Relaxed structures: I41/amd TiO2(112) on I-42m Cu2WS4(001)

1 cell of TiO2(112) on 1 of Cu2WS4(001), with [11-1] along [100]; the film is strained by +0.8% and −1.1% in the plane and +0.2% along its normal. The learned potential PET-MAD placed the film on the substrate, for up to three pairs of terminations. DFT then relaxed up to 6 Å on each side of the interface, with the rest of the substrate held and the rest of the film rigid, and the same atoms of each slab alone.

The interface (8 Cu, 32 O, 16 S, 16 Ti and 4 W atoms), relaxed in r2SCAN+rVV10:
76
Lattice="5.3975 0 0 0 5.3975 0 0 0 51.2" pbc="T T F"
S 1.407 1.408 6.584
S 3.988 3.987 6.584
Cu 2.697 0 7.883
Cu 0 2.694 7.886
W 2.698 2.698 7.871
S 3.982 1.41 9.169
S 1.409 3.984 9.169
S 1.288 1.288 11.702
S 4.109 4.109 11.702
W 0 0 12.99
Cu 2.699 0 12.99
Cu 0 2.699 12.99
S 4.109 1.288 14.279
S 1.288 4.109 14.279
S 1.411 1.411 16.754
S 3.987 3.987 16.754
Cu 2.699 0 18.042
Cu 0 2.699 18.042
W 2.699 2.699 18.042
S 3.987 1.411 19.331
S 1.411 3.987 19.331
S 1.278 1.299 21.816
S 4.118 4.095 21.816
Cu 5.394 2.694 23.132
W 0 5.394 23.104
Cu 2.698 5.393 23.081
S 4.087 1.265 24.389
S 1.307 4.122 24.381
O 1.111 2.044 26.483
O 3.804 3.33 26.484
Ti 4.97 2.183 27.426
Ti 2.272 3.182 27.434
O 3.106 1.994 28.453
O 0.404 3.365 28.457
O 5.149 0.615 28.657
O 2.448 4.749 28.659
Ti 3.507 0.607 29.712
Ti 0.807 4.759 29.709
O 1.768 0.661 30.686
O 4.465 4.702 30.683
O 3.834 1.992 31.061
O 1.138 3.377 31.067
Ti 2.123 2 32.033
Ti 4.821 3.364 32.032
O 0.407 2.013 33.009
O 3.113 3.338 33.021
O 2.436 0.65 33.392
O 5.13 4.727 33.381
Ti 0.721 0.666 34.369
Ti 3.421 4.699 34.37
O 1.705 4.712 35.346
O 4.411 0.639 35.358
O 1.03 2.028 35.718
O 3.734 3.349 35.729
Ti 4.718 2 36.707
Ti 2.019 3.364 36.706
O 3.002 2.013 37.683
O 0.311 3.338 37.696
O 5.031 0.65 38.066
O 2.327 4.727 38.055
Ti 3.316 0.666 39.043
Ti 0.618 4.699 39.044
O 1.615 0.676 40.013
O 4.311 4.688 40.008
O 3.682 2.008 40.382
O 0.984 3.363 40.386
Ti 1.953 2.077 41.359
Ti 4.652 3.288 41.36
O 0.301 2.026 42.4
O 3.001 3.341 42.401
O 2.376 0.705 42.627
O 5.076 4.663 42.626
Ti 0.514 0.458 43.634
Ti 3.213 4.909 43.634
O 4.404 0.571 44.627
O 1.707 4.798 44.629

The strained slab of I41/amd TiO2(112) alone (32 O and 16 Ti atoms), relaxed in r2SCAN+rVV10:
48
Lattice="5.3975 0 0 0 5.3975 0 0 0 32" pbc="T T F"
O 1.066 2.113 6.904
O 3.766 3.263 6.906
Ti 4.954 2.2 7.89
Ti 2.255 3.171 7.89
O 3.076 1.985 8.92
O 0.378 3.381 8.925
O 5.148 0.63 9.119
O 2.449 4.741 9.119
Ti 3.509 0.607 10.173
Ti 0.811 4.764 10.173
O 4.47 4.708 11.149
O 1.773 0.66 11.152
O 3.841 1.995 11.521
O 1.145 3.38 11.527
Ti 2.133 2.002 12.496
Ti 4.831 3.366 12.494
O 0.417 2.016 13.471
O 3.123 3.34 13.484
O 5.139 4.729 13.843
O 2.446 0.653 13.854
Ti 0.731 0.668 14.831
Ti 3.43 4.701 14.833
O 4.42 0.641 15.821
O 1.714 4.714 15.808
O 1.039 2.03 16.18
O 3.743 3.351 16.191
Ti 4.728 2.002 17.17
Ti 2.028 3.366 17.168
O 3.012 2.016 18.145
O 0.32 3.34 18.158
O 5.041 0.653 18.528
O 2.337 4.729 18.518
Ti 3.326 0.668 19.505
Ti 0.628 4.701 19.507
O 1.625 0.678 20.476
O 4.321 4.69 20.471
O 3.692 2.01 20.845
O 0.994 3.366 20.849
Ti 1.963 2.079 21.821
Ti 4.661 3.29 21.822
O 0.31 2.029 22.863
O 3.01 3.343 22.863
O 2.386 0.708 23.09
O 5.086 4.666 23.088
Ti 0.524 0.46 24.097
Ti 3.223 4.911 24.097
O 4.414 0.574 25.089
O 1.717 4.8 25.091
